Relaxed structures: Nb4Ni

Films of Nb4Ni with (010) faces were cut to different thicknesses. Each has the bulk's composition, and bare surfaces. The in-plane lattice was held at the bulk's, and all atoms relaxed.

The (010) surface of Nb4Ni (Fmmm), 4.3 Å film, relaxed in r2SCAN (VASP):
10
Lattice="11.2722 0.0013 0 -0.5167 3.3722 0 0 0 15.1452" pbc="T T F"
Nb 6.626 1.015 6.487
Nb 4.129 2.358 6.487
Nb 2.134 0.327 6.558
Nb 8.621 3.047 6.558
Ni -0.258 1.686 6.797
Ni 0 0 8.348
Nb 8.879 1.36 8.587
Nb 1.876 2.013 8.587
Nb 4.387 0.672 8.658
Nb 6.368 2.701 8.658

The (010) surface of Nb4Ni (Fmmm), 4.3 Å film, relaxed in PBEsol (Quantum ESPRESSO):
10
Lattice="11.1889 0.0093 0 -0.5105 3.3317 0 0 0 15.1452" pbc="T T F"
Nb 6.6 1.011 6.512
Nb 4.079 2.33 6.512
Nb 2.092 0.32 6.556
Nb 8.587 3.021 6.556
Ni -0.255 1.666 6.777
Ni 0 0 8.368
Nb 4.334 0.664 8.633
Nb 8.842 1.355 8.589
Nb 1.837 1.986 8.589
Nb 6.344 2.677 8.633

The (010) surface of Nb4Ni (Fmmm), 6.4 Å film, relaxed in r2SCAN (VASP):
15
Lattice="11.2722 0.0013 0 -0.5167 3.3722 0 0 0 17.2904" pbc="T T F"
Nb 6.688 1.025 6.415
Nb 4.067 2.349 6.415
Nb 2.003 0.307 6.495
Nb 8.753 3.067 6.495
Ni -0.258 1.686 6.851
Ni 0 0 8.645
Nb 4.36 0.668 8.645
Nb 8.952 1.372 8.645
Nb 1.803 2.002 8.645
Nb 6.395 2.705 8.645
Ni -0.258 1.686 10.439
Nb 2.003 0.307 10.795
Nb 8.753 3.067 10.795
Nb 6.688 1.025 10.875
Nb 4.067 2.349 10.875

The (010) surface of Nb4Ni (Fmmm), 6.4 Å film, relaxed in PBEsol (Quantum ESPRESSO):
15
Lattice="11.1889 0.0093 0 -0.5105 3.3317 0 0 0 17.2904" pbc="T T F"
Nb 6.642 1.018 6.439
Nb 4.037 2.323 6.439
Nb 1.992 0.305 6.507
Nb 8.686 3.036 6.507
Ni -0.255 1.666 6.849
Ni 0 0 8.645
Nb 4.328 0.663 8.645
Nb 8.885 1.361 8.645
Nb 1.793 1.98 8.645
Nb 6.351 2.678 8.645
Ni -0.255 1.666 10.441
Nb 1.992 0.305 10.783
Nb 8.686 3.036 10.783
Nb 6.642 1.018 10.851
Nb 4.037 2.323 10.851

The (010) surface of Nb4Ni (Fmmm), 8.6 Å film, relaxed in r2SCAN (VASP):
20
Lattice="11.2722 0.0013 0 -0.5167 3.3722 0 0 0 19.4356" pbc="T T F"
Nb 1.947 0.298 6.471
Nb 6.797 1.041 6.47
Nb 3.959 2.332 6.47
Nb 8.808 3.075 6.471
Ni -0.258 1.686 6.907
Nb 4.321 0.662 8.561
Nb 9.02 1.382 8.607
Nb 1.736 1.992 8.607
Nb 6.435 2.712 8.561
Ni 0 0 8.746
Ni -0.258 1.686 10.69
Nb 1.994 0.306 10.829
Nb 8.761 3.068 10.829
Nb 6.693 1.025 10.874
Nb 4.062 2.348 10.874
Ni 0 0 12.529
Nb 4.217 0.646 12.965
Nb 9.067 1.389 12.965
Nb 1.689 1.984 12.965
Nb 6.539 2.727 12.965

The (010) surface of Nb4Ni (Fmmm), 8.6 Å film, relaxed in PBEsol (Quantum ESPRESSO):
20
Lattice="11.1889 0.0093 0 -0.5105 3.3317 0 0 0 19.4356" pbc="T T F"
Nb 1.953 0.299 6.49
Nb 6.721 1.03 6.483
Nb 3.958 2.311 6.483
Nb 8.725 3.042 6.49
Ni -0.255 1.666 6.909
Nb 4.299 0.659 8.573
Nb 8.94 1.37 8.614
Nb 1.738 1.971 8.614
Nb 6.379 2.682 8.573
Ni 0 0 8.753
Ni -0.255 1.666 10.682
Nb 1.994 0.305 10.821
Nb 8.685 3.036 10.821
Nb 6.634 1.016 10.863
Nb 4.044 2.325 10.863
Ni 0 0 12.527
Nb 8.98 1.376 12.946
Nb 1.698 1.965 12.946
Nb 4.213 0.645 12.953
Nb 6.465 2.696 12.953
